Relaxed structures: Ccce AuSn4(110) on R-3m KPrTe2(10-14)

2 cells of AuSn4(110) on 2 of KPrTe2(10-14), with [1-1-2] along [1-210]; the film is strained by +4.2% and −1.8% in the plane and −0.9% along its normal. The learned potential PET-MAD placed the film on the substrate, for up to three pairs of terminations. DFT then relaxed up to 6 Å on each side of the interface, with the rest of the substrate held and the rest of the film rigid, and the same atoms of each slab alone.

The interface (10 Au, 14 K, 14 Pr, 40 Sn and 28 Te atoms), relaxed in r2SCAN+rVV10:
106
Lattice="9.2523 0 0 0 9.7197 0 0 0 50.4" pbc="T T F"
Te 2.319 8.751 7.266
Te 6.945 8.751 7.266
K 0.006 6.1 7.427
K 4.632 6.1 7.427
Te 2.314 3.392 7.584
Te 6.94 3.392 7.584
Pr 0.003 1.121 7.664
Pr 4.63 1.121 7.664
Te -0.001 1.257 10.791
Te 4.625 1.257 10.791
Pr 2.313 3.522 10.817
Pr 6.939 3.522 10.817
K 2.313 8.35 10.805
K 6.939 8.35 10.805
Te 4.622 5.741 10.95
Te 9.248 5.741 10.95
Te 2.313 3.548 14.071
Te 6.939 3.548 14.071
K 0 0.912 14.206
K 4.626 0.912 14.206
Pr 0 5.772 14.206
Pr 4.626 5.772 14.206
Te 2.313 7.997 14.341
Te 6.939 7.997 14.341
Te 0 5.75 17.418
Te 4.626 5.75 17.418
K 2.313 3.114 17.553
K 6.939 3.114 17.553
Pr 2.313 7.974 17.553
Pr 6.939 7.974 17.553
Te 0 0.479 17.688
Te 4.626 0.479 17.688
Te 2.313 7.951 20.765
Te 6.939 7.951 20.765
Pr 0 0.456 20.9
Pr 4.626 0.456 20.9
K 0 5.316 20.9
K 4.626 5.316 20.9
Te 2.313 2.681 21.035
Te 6.939 2.681 21.035
Te 4.634 0.479 24.107
Te 9.238 0.493 24.131
K 6.936 7.544 24.079
Pr 2.323 2.708 24.209
Pr 6.918 2.74 24.25
K 2.309 7.576 24.298
Te 0.012 4.92 24.421
Te 4.604 4.929 24.55
Te 6.941 7.193 27.345
Te 2.336 2.754 27.401
Te 6.917 2.69 27.466
K 4.615 0.071 27.576
Pr 9.198 4.948 27.632
K 9.207 0.074 27.763
Te 2.261 7.171 27.803
Pr 4.651 4.934 27.931
Sn 6.949 6.462 30.127
Sn 2.329 1.501 30.172
Au 6.966 3.703 30.249
Au 2.33 8.455 30.382
Sn 0.505 3.757 30.808
Sn 5.051 8.547 31.003
Sn 3.008 5.714 31.059
Sn 7.468 0.998 31.157
Sn 4.612 2.821 31.434
Sn 9.215 7.662 31.575
Sn 7.488 4.707 32.958
Sn 2.717 9.637 32.989
Au 5.46 0.658 33.128
Au 0.969 5.425 33.059
Sn 0.473 1.883 33.189
Sn 5.3 6.678 33.28
Sn 3.425 4.234 33.892
Sn 7.889 9.059 33.944
Sn 6.5 2.603 34.782
Sn 1.857 7.43 34.771
Sn 9.186 4.688 35.679
Sn 4.56 9.548 35.679
Au 8.934 1.736 35.874
Au 4.308 6.596 35.874
Sn 2.523 2.05 36.052
Sn 7.149 6.91 36.052
Sn 5.188 4.09 37.046
Sn 0.562 8.95 37.046
Sn 6.807 0.679 37.531
Sn 2.18 5.539 37.531
Sn 0.209 2.745 38.617
Sn 4.835 7.605 38.617
Au 3 3.104 38.728
Au 7.626 7.964 38.728
Sn 2.916 0.183 38.894
Sn 7.542 5.043 38.894
Sn 5.433 2.119 39.731
Sn 0.807 6.979 39.731
Sn 8.442 0.493 40.426
Sn 3.816 5.353 40.426
Sn 2.065 2.533 41.424
Au 6.338 4.551 41.404
Sn 6.691 7.393 41.424
Au 1.712 9.411 41.404
Sn 9.08 4.534 41.663
Sn 4.454 9.394 41.663
Sn 6.468 1.813 42.534
Sn 1.842 6.673 42.534
Sn 4.177 3.942 43.136
Sn 8.803 8.802 43.136

The strained slab of Ccce AuSn4(110) alone (10 Au and 40 Sn atoms), relaxed in r2SCAN+rVV10:
50
Lattice="9.2523 0 0 0 9.7197 0 0 0 25.92" pbc="T T F"
Sn 2.325 1.373 6.436
Sn 6.952 6.234 6.436
Sn 0.523 3.756 6.83
Sn 5.149 8.615 6.83
Au 7.023 3.529 7.019
Au 2.397 8.389 7.019
Sn 7.487 0.838 7.293
Sn 2.861 5.697 7.293
Sn 4.612 2.585 7.857
Sn 9.238 7.446 7.858
Sn 2.786 0.152 9.371
Au 5.602 0.325 9.391
Sn 0.685 2.207 9.442
Sn 7.412 5.012 9.371
Au 0.976 5.184 9.391
Sn 5.311 7.066 9.443
Sn 3.518 4.261 10.216
Sn 8.144 9.121 10.217
Sn 6.481 2.568 10.945
Sn 1.855 7.428 10.944
Sn 9.179 4.741 11.955
Sn 4.553 9.601 11.955
Au 8.927 1.789 12.149
Au 4.301 6.649 12.149
Sn 2.516 2.103 12.327
Sn 7.142 6.963 12.327
Sn 5.18 4.143 13.322
Sn 0.554 9.003 13.322
Sn 6.799 0.732 13.807
Sn 2.173 5.592 13.807
Sn 0.202 2.798 14.892
Sn 4.828 7.658 14.892
Au 2.993 3.157 15.004
Au 7.619 8.017 15.004
Sn 2.909 0.236 15.169
Sn 7.535 5.096 15.169
Sn 5.426 2.172 16.006
Sn 0.8 7.032 16.006
Sn 8.435 0.546 16.701
Sn 3.809 5.406 16.701
Sn 2.058 2.586 17.699
Au 6.331 4.604 17.68
Sn 6.684 7.446 17.699
Au 1.705 9.464 17.68
Sn 9.072 4.587 17.938
Sn 4.446 9.447 17.938
Sn 6.461 1.866 18.809
Sn 1.835 6.726 18.809
Sn 4.17 3.995 19.411
Sn 8.796 8.854 19.411

The interface (10 Au, 14 K, 14 Pr, 40 Sn and 28 Te atoms), relaxed in r2SCAN+rVV10:
106
Lattice="9.2523 0 0 0 9.7197 0 0 0 50.4" pbc="T T F"
Te 2.319 8.751 7.003
Te 6.945 8.751 7.003
K 0.006 6.1 7.163
K 4.632 6.1 7.163
Te 2.314 3.392 7.321
Te 6.94 3.392 7.321
Pr 0.003 1.121 7.401
Pr 4.63 1.121 7.401
Te -0.001 1.257 10.527
Te 4.625 1.257 10.527
K 2.313 8.35 10.542
K 6.939 8.35 10.542
Pr 2.313 3.522 10.554
Pr 6.939 3.522 10.554
Te 4.622 5.741 10.686
Te 9.248 5.741 10.686
Te 2.313 3.548 13.808
Te 6.939 3.548 13.808
K 0 0.912 13.943
K 4.626 0.912 13.943
Pr 0 5.772 13.943
Pr 4.626 5.772 13.943
Te 2.313 7.997 14.078
Te 6.939 7.997 14.078
Te 0 5.75 17.155
Te 4.626 5.75 17.155
K 2.313 3.114 17.29
K 6.939 3.114 17.29
Pr 2.313 7.974 17.29
Pr 6.939 7.974 17.29
Te 0 0.479 17.425
Te 4.626 0.479 17.425
Te 2.313 7.951 20.502
Te 6.939 7.951 20.502
Pr 0 0.456 20.637
Pr 4.626 0.456 20.637
K 0 5.316 20.637
K 4.626 5.316 20.637
Te 2.313 2.681 20.772
Te 6.939 2.681 20.772
K 2.309 7.562 23.784
Te 0.001 0.451 23.874
Te 4.625 0.472 23.885
Pr 2.292 2.678 24.002
Pr 6.962 2.683 23.991
K 6.935 7.561 24.004
Te 4.63 4.901 24.051
Te 0 4.932 24.169
Te 2.362 7.176 27.02
Te 7 2.741 27.177
Te 2.272 2.76 27.217
Pr 4.65 4.891 27.175
Pr 0.012 4.975 27.426
K 9.232 0.126 27.508
Te 6.872 7.155 27.518
K 4.623 0.194 27.623
Sn 2 7.387 29.831
Sn 4.706 3.524 30.194
Sn 6.765 5.805 30.252
Au 0.19 5.516 30.687
Sn 2.063 0.619 30.76
Sn 9.205 2.699 30.952
Sn 4.695 7.789 31.124
Au 4.815 0.877 31.167
Sn 7.484 0.342 31.727
Sn 2.697 4.974 31.874
Sn 0.769 8.132 32.682
Sn 5.742 3.175 32.873
Sn 8.395 5.267 33.366
Sn 3.438 0.253 33.587
Au 3.49 7.086 33.647
Au 8.233 2.348 33.735
Sn 1.746 2.728 33.727
Sn 6.381 7.483 33.866
Sn 4.309 4.757 34.958
Sn 8.954 9.65 34.984
Sn 5.961 1.371 35.384
Sn 1.335 6.231 35.384
Sn 8.623 3.416 36.378
Sn 3.997 8.276 36.378
Au 2.215 3.727 36.557
Au 6.841 8.587 36.557
Sn 1.961 0.777 36.745
Sn 6.587 5.637 36.745
Sn 4.649 2.802 37.737
Sn 0.023 7.662 37.737
Sn 7.764 1.098 38.225
Sn 3.138 5.958 38.225
Au 0.952 0.234 39.312
Sn 1.335 3.158 39.269
Au 5.578 5.094 39.312
Sn 5.961 8.018 39.269
Sn 3.769 0.35 39.523
Sn 8.395 5.21 39.523
Sn 6.596 2.66 40.595
Sn 1.969 7.52 40.595
Sn 3.537 4.448 41.207
Sn 8.163 9.308 41.207
Au 4.212 1.777 41.879
Au 8.838 6.636 41.879
Sn 1.407 1.356 42.028
Sn 6.033 6.216 42.028
Sn 8.712 3.882 42.456
Sn 4.086 8.742 42.456
Sn 5.788 3.468 43.471
Sn 1.162 8.328 43.471

The strained slab of Ccce AuSn4(110) alone (10 Au and 40 Sn atoms), relaxed in r2SCAN+rVV10:
50
Lattice="9.2523 0 0 0 9.7197 0 0 0 26.88" pbc="T T F"
Sn 1.861 7.463 6.462
Sn 4.788 3.55 6.936
Sn 2.167 0.676 7.52
Sn 6.766 5.711 7.614
Sn 4.548 7.787 7.867
Sn 0.128 2.911 8.024
Au 0.228 5.799 7.981
Au 4.907 0.895 8.107
Sn 7.597 0.397 8.611
Sn 2.833 5.098 8.679
Sn 0.966 8.229 9.362
Sn 5.773 3.236 9.673
Sn 3.515 0.278 10.459
Sn 8.181 5.233 10.467
Sn 1.798 2.708 10.647
Au 3.501 7.128 10.596
Sn 6.328 7.614 10.565
Au 8.225 2.311 10.669
Sn 4.3 4.744 11.797
Sn 8.927 9.551 11.775
Sn 5.942 1.357 12.259
Sn 1.315 6.217 12.259
Sn 8.603 3.402 13.252
Sn 3.977 8.262 13.252
Au 2.196 3.714 13.431
Au 6.822 8.574 13.431
Sn 1.942 0.764 13.62
Sn 6.568 5.624 13.62
Sn 4.629 2.788 14.612
Sn 0.003 7.648 14.612
Sn 7.745 1.084 15.1
Sn 3.119 5.944 15.1
Sn 1.316 3.145 16.143
Sn 5.942 8.005 16.143
Au 0.933 0.221 16.187
Au 5.559 5.08 16.187
Sn 3.75 0.337 16.398
Sn 8.376 5.197 16.398
Sn 6.576 2.647 17.47
Sn 1.95 7.506 17.47
Sn 3.517 4.435 18.082
Sn 8.144 9.295 18.082
Au 4.193 1.763 18.753
Au 8.819 6.623 18.753
Sn 1.388 1.343 18.903
Sn 6.014 6.203 18.903
Sn 8.693 3.869 19.331
Sn 4.066 8.729 19.331
Sn 5.769 3.454 20.345
Sn 1.142 8.314 20.345

The interface (10 Au, 14 K, 14 Pr, 40 Sn and 28 Te atoms), relaxed in r2SCAN+rVV10:
106
Lattice="9.2523 0 0 0 9.7197 0 0 0 50.4" pbc="T T F"
Te 2.319 8.751 7.298
Te 6.945 8.751 7.298
K 0.006 6.1 7.459
K 4.632 6.1 7.459
Te 2.314 3.392 7.616
Te 6.94 3.392 7.616
Pr 0.003 1.121 7.696
Pr 4.63 1.121 7.696
Te -0.001 1.257 10.822
Te 4.625 1.257 10.822
Pr 2.313 3.522 10.849
Pr 6.939 3.522 10.849
K 2.313 8.35 10.837
K 6.939 8.35 10.837
Te 4.622 5.741 10.981
Te 9.248 5.741 10.981
Te 2.313 3.548 14.103
Te 6.939 3.548 14.103
K 0 0.912 14.238
K 4.626 0.912 14.238
Pr 0 5.772 14.238
Pr 4.626 5.772 14.238
Te 2.313 7.997 14.373
Te 6.939 7.997 14.373
Te 0 5.75 17.45
Te 4.626 5.75 17.45
K 2.313 3.114 17.585
K 6.939 3.114 17.585
Pr 2.313 7.974 17.585
Pr 6.939 7.974 17.585
Te 0 0.479 17.72
Te 4.626 0.479 17.72
Te 2.313 7.951 20.797
Te 6.939 7.951 20.797
Pr 0 0.456 20.932
Pr 4.626 0.456 20.932
K 0 5.316 20.932
K 4.626 5.316 20.932
Te 2.313 2.681 21.067
Te 6.939 2.681 21.067
Te 0.017 0.478 24.117
Te 4.63 0.477 24.157
K 6.959 7.564 24.232
Pr 2.325 2.708 24.267
Pr 6.952 2.704 24.285
K 2.321 7.557 24.305
Te 4.642 4.927 24.42
Te 0.012 4.925 24.46
K 0.013 0.134 27.485
Te 2.275 2.712 27.482
Te 6.96 2.691 27.468
Pr 4.652 4.952 27.595
K 4.617 0.05 27.701
Pr 9.235 4.923 27.695
Te 6.938 7.193 27.651
Te 2.325 7.093 27.797
Sn 8.934 7.608 30.124
Sn 4.243 2.818 30.174
Sn 6.322 5.045 30.811
Sn 1.717 0.119 30.909
Au 9.058 4.964 30.998
Sn 8.743 2.146 31.057
Sn 4.116 7.153 31.066
Au 4.442 0.261 31.231
Sn 2.317 4.345 31.85
Sn 6.98 9.229 31.853
Sn 5.539 2.611 32.857
Sn 0.845 7.383 32.885
Sn 1.411 2.008 33.609
Sn 6.07 6.862 33.649
Sn 7.952 4.509 33.675
Au 7.907 1.477 33.834
Au 3.291 6.328 33.792
Sn 3.269 9.335 33.785
Sn 4.119 3.976 35.024
Sn 8.739 8.826 35.038
Sn 5.726 0.553 35.471
Sn 1.1 5.413 35.471
Sn 8.388 2.598 36.465
Sn 3.762 7.458 36.465
Au 1.981 2.909 36.644
Au 6.607 7.769 36.644
Sn 6.353 4.819 36.833
Sn 1.726 9.679 36.833
Sn 4.414 1.984 37.824
Sn 9.04 6.844 37.824
Sn 7.604 0.257 38.252
Sn 2.978 5.116 38.252
Sn 1.163 2.355 39.495
Au 5.346 4.286 39.468
Sn 8.21 4.382 39.515
Sn 5.789 7.215 39.495
Au 0.72 9.146 39.468
Sn 3.584 9.242 39.515
Sn 6.421 1.847 40.443
Sn 1.794 6.707 40.443
Sn 3.406 3.395 41.411
Sn 8.032 8.255 41.411
Au 4.171 0.794 41.967
Au 8.797 5.654 41.967
Sn 1.389 0.479 42.099
Sn 6.015 5.339 42.099
Sn 8.753 2.876 42.37
Sn 4.127 7.736 42.37
Sn 6.704 0.685 43.163
Sn 2.078 5.544 43.163

The strained slab of Ccce AuSn4(110) alone (10 Au and 40 Sn atoms), relaxed in r2SCAN+rVV10:
50
Lattice="9.2523 0 0 0 9.7197 0 0 0 26.88" pbc="T T F"
Sn 4.534 2.85 6.906
Sn 9.16 7.71 6.906
Sn 1.905 0.153 7.632
Sn 6.531 5.013 7.632
Sn 9.002 2.244 7.932
Sn 4.376 7.104 7.932
Au 4.622 0.226 8.073
Au 9.248 5.086 8.073
Sn 2.578 4.384 8.608
Sn 7.204 9.244 8.608
Sn 5.557 2.558 9.654
Sn 0.931 7.418 9.654
Sn 1.532 2.037 10.503
Sn 6.158 6.897 10.503
Au 7.995 1.496 10.592
Sn 7.945 4.495 10.555
Au 3.369 6.356 10.592
Sn 3.318 9.354 10.555
Sn 4.164 3.988 11.792
Sn 8.79 8.848 11.792
Sn 5.781 0.556 12.259
Sn 1.155 5.416 12.259
Sn 8.443 2.601 13.252
Sn 3.816 7.461 13.252
Au 2.035 2.912 13.431
Au 6.661 7.772 13.431
Sn 6.407 4.822 13.62
Sn 1.781 9.682 13.62
Sn 4.469 1.987 14.611
Sn 9.095 6.846 14.611
Sn 7.659 0.259 15.04
Sn 3.032 5.119 15.04
Sn 1.217 2.357 16.283
Au 5.4 4.289 16.256
Sn 8.265 4.385 16.302
Sn 5.843 7.217 16.283
Au 0.774 9.149 16.256
Sn 3.639 9.245 16.302
Sn 6.475 1.85 17.23
Sn 1.849 6.71 17.23
Sn 3.46 3.398 18.198
Sn 8.086 8.258 18.198
Au 4.226 0.797 18.754
Au 8.852 5.657 18.754
Sn 1.444 0.482 18.886
Sn 6.07 5.342 18.886
Sn 8.807 2.879 19.157
Sn 4.181 7.739 19.157
Sn 6.758 0.688 19.95
Sn 2.132 5.547 19.95
